Relaxed structures: I4/mmm TaNi2(001) on P6222 NbSi2(10-10)

6 cells of TaNi2(001) on 2 of NbSi2(10-10), with [010] along [0001]; the film is strained by +4.9% and +1.8% in the plane and −2.0% along its normal. The learned potential PET-MAD placed the film on the substrate, for up to three pairs of terminations. DFT then relaxed up to 6 Å on each side of the interface, with the rest of the substrate held and the rest of the film rigid, and the same atoms of each slab alone.

The interface (18 Nb, 36 Ni, 36 Si and 18 Ta atoms), relaxed in r2SCAN+rVV10:
108
Lattice="0 6.5756 0 -9.5691 0 0 0 0 35.84" pbc="T T F"
Nb -4.788 2.188 6.643
Nb -0.004 2.188 6.643
Si -5.918 4.39 7.048
Si -1.134 4.39 7.048
Si -8.439 6.562 7.038
Si -3.654 6.562 7.038
Si -7.18 2.19 7.679
Si -2.395 2.19 7.679
Nb -5.964 0.016 8.469
Nb -1.18 0.016 8.469
Nb -8.388 4.37 8.466
Nb -3.604 4.37 8.466
Si -9.566 2.193 9.264
Si -4.781 2.193 9.264
Si -8.412 0.003 9.84
Si -3.627 0.003 9.84
Si -5.942 4.379 9.839
Si -1.157 4.379 9.839
Nb -7.178 2.191 10.547
Nb -2.394 2.191 10.547
Si -8.435 4.39 11.165
Si -3.65 4.39 11.165
Si -5.918 6.57 11.169
Si -1.133 6.57 11.169
Si -4.785 2.192 11.832
Si 0 2.192 11.832
Nb -8.373 0 12.588
Nb -3.588 0 12.588
Nb -5.981 4.384 12.588
Nb -1.196 4.384 12.588
Si -7.184 2.19 13.326
Si -2.389 2.196 13.314
Si -1.249 0.008 14.005
Si -8.316 4.377 13.996
Si -3.544 4.391 14.005
Si -6.04 6.569 14.028
Nb -4.781 2.194 14.597
Nb -9.566 2.191 14.658
Si -3.519 0.006 15.326
Si -6.069 4.379 15.348
Si -1.27 4.386 15.294
Si -8.317 6.561 15.347
Si -7.193 2.17 15.948
Si -2.355 2.184 15.928
Nb -8.454 4.317 16.724
Nb -3.631 4.419 16.746
Nb -1.146 6.562 16.745
Nb -5.97 0.005 16.812
Si -4.653 2.188 17.163
Si -0.05 2.12 17.79
Si -1.266 4.133 17.827
Si -8.278 0.14 17.985
Si -3.538 0.187 18.002
Si -5.978 4.038 18.013
Ni -2.4 2.134 18.361
Ni -7.382 2.253 18.428
Ni -7.763 4.932 19.189
Ni -2.088 5.535 19.228
Ni -4.958 1.742 19.275
Ni -4.868 5.482 19.273
Ta -0.19 0.494 20.162
Ta -0.117 3.598 20.204
Ta -6.677 0.335 20.421
Ta -3.372 3.682 20.385
Ta -6.44 3.545 20.624
Ta -3.267 0.487 20.665
Ni -8.223 1.975 21.621
Ni -1.687 2.196 21.608
Ni -1.676 5.172 21.636
Ni -8.274 5.339 21.614
Ni -4.96 5.355 21.723
Ni -4.955 1.949 21.754
Ni -6.591 0.368 22.947
Ni -0.252 0.384 22.895
Ni -3.409 3.651 22.923
Ni -0.112 3.663 22.943
Ni -3.338 0.343 23.047
Ni -6.592 3.686 23.018
Ta -8.164 2.016 24.23
Ta -4.974 2.016 24.23
Ta -1.785 2.016 24.23
Ta -8.164 5.304 24.23
Ta -4.974 5.304 24.23
Ta -1.785 5.304 24.23
Ni -6.572 0.373 25.512
Ni -3.382 0.373 25.512
Ni -0.193 0.373 25.512
Ni -6.572 3.661 25.512
Ni -3.382 3.661 25.512
Ni -0.193 3.661 25.512
Ni -8.166 2.018 26.759
Ni -4.977 2.018 26.759
Ni -1.787 2.018 26.759
Ni -8.166 5.306 26.759
Ni -4.977 5.306 26.759
Ni -1.787 5.306 26.759
Ta -6.574 0.367 28.066
Ta -3.385 0.367 28.066
Ta -0.195 0.367 28.066
Ta -6.574 3.655 28.066
Ta -3.385 3.655 28.066
Ta -0.195 3.655 28.066
Ni -8.17 2.012 29.241
Ni -4.981 2.012 29.241
Ni -1.791 2.012 29.241
Ni -8.17 5.3 29.241
Ni -4.981 5.3 29.241
Ni -1.791 5.3 29.241

The strained slab of I4/mmm TaNi2(001) alone (36 Ni and 18 Ta atoms), relaxed in r2SCAN+rVV10:
54
Lattice="0 6.5756 0 -9.5691 0 0 0 0 23.04" pbc="T T F"
Ni -8.157 2.002 6.522
Ni -4.967 2.002 6.522
Ni -1.777 2.002 6.522
Ni -8.157 5.29 6.522
Ni -4.967 5.29 6.522
Ni -1.777 5.29 6.522
Ta -6.561 0.358 7.704
Ta -3.372 0.358 7.704
Ta -0.182 0.358 7.704
Ta -6.561 3.646 7.704
Ta -3.372 3.646 7.704
Ta -0.182 3.646 7.704
Ni -8.157 2.003 8.991
Ni -4.967 2.003 8.991
Ni -1.777 2.003 8.991
Ni -8.157 5.291 8.991
Ni -4.967 5.291 8.991
Ni -1.777 5.291 8.991
Ni -6.562 0.359 10.243
Ni -3.372 0.359 10.243
Ni -0.182 0.359 10.243
Ni -6.562 3.646 10.243
Ni -3.372 3.646 10.243
Ni -0.182 3.646 10.243
Ta -8.156 2.002 11.52
Ta -4.967 2.002 11.52
Ta -1.777 2.002 11.52
Ta -8.156 5.29 11.52
Ta -4.967 5.29 11.52
Ta -1.777 5.29 11.52
Ni -6.564 0.358 12.802
Ni -3.375 0.358 12.802
Ni -0.185 0.358 12.802
Ni -6.564 3.646 12.802
Ni -3.375 3.646 12.802
Ni -0.185 3.646 12.802
Ni -8.159 2.003 14.049
Ni -4.969 2.003 14.049
Ni -1.779 2.003 14.049
Ni -8.159 5.291 14.049
Ni -4.969 5.291 14.049
Ni -1.779 5.291 14.049
Ta -6.567 0.352 15.356
Ta -3.377 0.352 15.356
Ta -0.188 0.352 15.356
Ta -6.567 3.64 15.356
Ta -3.377 3.64 15.356
Ta -0.188 3.64 15.356
Ni -8.163 1.998 16.53
Ni -4.973 1.998 16.53
Ni -1.783 1.998 16.53
Ni -8.163 5.285 16.53
Ni -4.973 5.285 16.53
Ni -1.783 5.285 16.53

The interface (18 Nb, 36 Ni, 36 Si and 18 Ta atoms), relaxed in r2SCAN+rVV10:
108
Lattice="0 6.5756 0 -9.5691 0 0 0 0 35.84" pbc="T T F"
Si -7.172 2.194 6.53
Si -2.387 2.194 6.53
Nb -8.309 4.39 7.206
Nb -3.525 4.39 7.206
Nb -6.044 6.571 7.205
Nb -1.26 6.571 7.205
Si -9.568 2.194 7.876
Si -4.783 2.194 7.876
Si -8.438 0.041 8.449
Si -3.653 0.041 8.449
Si -5.92 4.344 8.452
Si -1.136 4.344 8.452
Nb -7.179 2.193 9.259
Nb -2.395 2.193 9.259
Si -8.43 4.407 9.84
Si -3.645 4.407 9.84
Si -5.922 6.554 9.84
Si -1.138 6.554 9.84
Si -4.787 2.191 10.491
Si -0.003 2.191 10.491
Nb -8.374 0 11.281
Nb -3.589 0 11.281
Nb -5.98 4.386 11.281
Nb -1.195 4.386 11.281
Si -7.177 2.192 12.018
Si -2.392 2.192 12.018
Si -6.037 0 12.676
Si -1.253 0 12.676
Si -8.316 4.384 12.676
Si -3.532 4.384 12.676
Nb -9.566 2.185 13.34
Nb -4.781 2.187 13.334
Si -6.032 4.39 13.973
Si -1.248 4.387 13.99
Si -8.328 6.561 14.007
Si -3.532 6.558 14.011
Si -7.185 2.17 14.61
Si -2.371 2.194 14.641
Nb -8.359 4.363 15.409
Nb -1.198 6.56 15.437
Nb -3.566 4.4 15.454
Nb -6.003 6.558 15.457
Si -4.732 2.157 16.073
Si -9.562 2.161 16.225
Si -5.979 4.313 16.701
Si -1.143 4.356 16.77
Si -8.473 6.542 16.94
Si -3.635 6.57 16.944
Nb -7.176 2.135 17.361
Nb -2.363 2.247 17.374
Si -8.412 4.31 18.09
Si -5.906 6.336 18.131
Si -1.313 6.449 18.087
Si -4.622 2.815 18.379
Ni -0.207 1.657 19
Ni -3.516 4.755 19.002
Ni -6.288 4.266 19.114
Ni -0.848 4.329 19.085
Ni -3.707 0.791 19.255
Ni -6.285 1.489 19.517
Ta -8.331 6.25 19.993
Ta -8.276 2.952 20.444
Ta -2.079 2.718 20.457
Ta -1.812 6.166 20.601
Ta -5.209 6.055 20.685
Ta -4.981 2.911 20.918
Ni -0.278 1.331 21.653
Ni -0.46 4.346 21.687
Ni -6.903 4.585 21.724
Ni -3.545 1.016 21.826
Ni -6.95 1.081 21.791
Ni -3.389 4.621 21.805
Ni -2.046 2.782 23.036
Ni -8.522 6.082 23.003
Ni -8.353 2.874 23.055
Ni -5.207 6.096 23.118
Ni -1.896 6.149 23.098
Ni -5.326 2.801 23.193
Ta -6.817 1.179 24.34
Ta -3.627 1.179 24.34
Ta -0.438 1.179 24.34
Ta -6.817 4.467 24.34
Ta -3.627 4.467 24.34
Ta -0.438 4.467 24.34
Ni -8.415 2.824 25.622
Ni -5.225 2.824 25.622
Ni -2.035 2.824 25.622
Ni -8.415 6.112 25.622
Ni -5.225 6.112 25.622
Ni -2.035 6.112 25.622
Ni -6.819 1.181 26.869
Ni -3.63 1.181 26.869
Ni -0.44 1.181 26.869
Ni -6.819 4.469 26.869
Ni -3.63 4.469 26.869
Ni -0.44 4.469 26.869
Ta -8.417 2.818 28.177
Ta -5.228 2.818 28.177
Ta -2.038 2.818 28.177
Ta -8.417 6.106 28.177
Ta -5.228 6.106 28.177
Ta -2.038 6.106 28.177
Ni -6.823 1.175 29.351
Ni -3.634 1.175 29.351
Ni -0.444 1.175 29.351
Ni -6.823 4.463 29.351
Ni -3.634 4.463 29.351
Ni -0.444 4.463 29.351

The interface (18 Nb, 36 Ni, 36 Si and 18 Ta atoms), relaxed in r2SCAN+rVV10:
108
Lattice="0 6.5756 0 -9.5691 0 0 0 0 35.84" pbc="T T F"
Si -8.531 0.24 6.702
Si -3.747 0.24 6.702
Si -5.822 4.141 6.707
Si -1.038 4.141 6.707
Si -7.174 2.189 7.107
Si -2.389 2.189 7.107
Nb -8.328 4.4 7.823
Nb -3.543 4.4 7.823
Nb -6.021 6.554 7.825
Nb -1.236 6.554 7.825
Si -9.565 2.189 8.425
Si -4.781 2.189 8.425
Si -5.913 4.407 9.264
Si -1.128 4.407 9.264
Si -8.44 6.552 9.259
Si -3.656 6.552 9.259
Nb -7.176 2.191 9.883
Nb -2.391 2.191 9.883
Si -5.927 0.017 10.529
Si -1.143 0.017 10.529
Si -8.426 4.366 10.526
Si -3.642 4.366 10.526
Si -4.784 2.192 11.146
Si 0.001 2.192 11.146
Nb -8.373 0 11.929
Nb -3.588 0 11.929
Nb -5.981 4.384 11.929
Nb -1.196 4.384 11.929
Si -7.19 2.192 12.656
Si -2.372 2.184 12.652
Si -3.521 4.383 13.314
Si -8.322 4.381 13.362
Si -6.047 6.561 13.378
Si -1.251 6.562 13.375
Nb -4.784 2.19 13.914
Nb -0.004 2.179 14.004
Si -6.041 4.386 14.67
Si -1.211 4.389 14.696
Si -8.326 6.572 14.699
Si -3.548 6.566 14.666
Si -2.395 2.147 15.248
Si -7.173 2.161 15.22
Nb -3.547 4.354 15.978
Nb -8.345 4.412 16.094
Nb -1.228 0 16.187
Nb -6.029 6.5 16.188
Si -4.927 2.284 16.464
Si -0.16 2.332 16.908
Si -1.557 4.459 17.654
Si -8.366 6.38 17.704
Nb -7.237 2.425 17.813
Si -5.273 4.196 17.831
Si -3.392 6.189 17.773
Nb -2.592 2.051 17.956
Ni -4.903 1.108 18.314
Ni -9.379 3.923 18.863
Ni -7.057 4.721 18.947
Ni -0.024 1.252 18.984
Ni -3.39 4.314 19.088
Ni -6.956 0.654 19.309
Ta -1.878 6.147 20.157
Ta -5.105 2.734 20.285
Ta -4.939 6.053 20.269
Ta -1.809 2.792 20.425
Ta -8.512 5.921 20.54
Ta -8.101 2.687 20.551
Ni -3.422 1.139 21.541
Ni -0.307 1.169 21.635
Ni -0.352 4.306 21.65
Ni -3.419 4.391 21.587
Ni -6.572 4.512 21.579
Ni -6.57 0.976 21.676
Ni -1.847 6.062 22.833
Ni -1.902 2.725 22.94
Ni -5.061 2.757 22.859
Ni -4.963 6.038 22.894
Ni -8.233 2.772 22.952
Ni -8.237 6.033 22.956
Ta -6.635 1.108 24.175
Ta -3.445 1.108 24.175
Ta -0.256 1.108 24.175
Ta -6.635 4.396 24.175
Ta -3.445 4.396 24.175
Ta -0.256 4.396 24.175
Ni -8.233 2.753 25.457
Ni -5.043 2.753 25.457
Ni -1.853 2.753 25.457
Ni -8.233 6.041 25.457
Ni -5.043 6.041 25.457
Ni -1.853 6.041 25.457
Ni -6.637 1.11 26.704
Ni -3.447 1.11 26.704
Ni -0.258 1.11 26.704
Ni -6.637 4.398 26.704
Ni -3.447 4.398 26.704
Ni -0.258 4.398 26.704
Ta -8.235 2.747 28.012
Ta -5.045 2.747 28.012
Ta -1.856 2.747 28.012
Ta -8.235 6.035 28.012
Ta -5.045 6.035 28.012
Ta -1.856 6.035 28.012
Ni -6.641 1.105 29.186
Ni -3.452 1.105 29.186
Ni -0.262 1.105 29.186
Ni -6.641 4.392 29.186
Ni -3.452 4.392 29.186
Ni -0.262 4.392 29.186
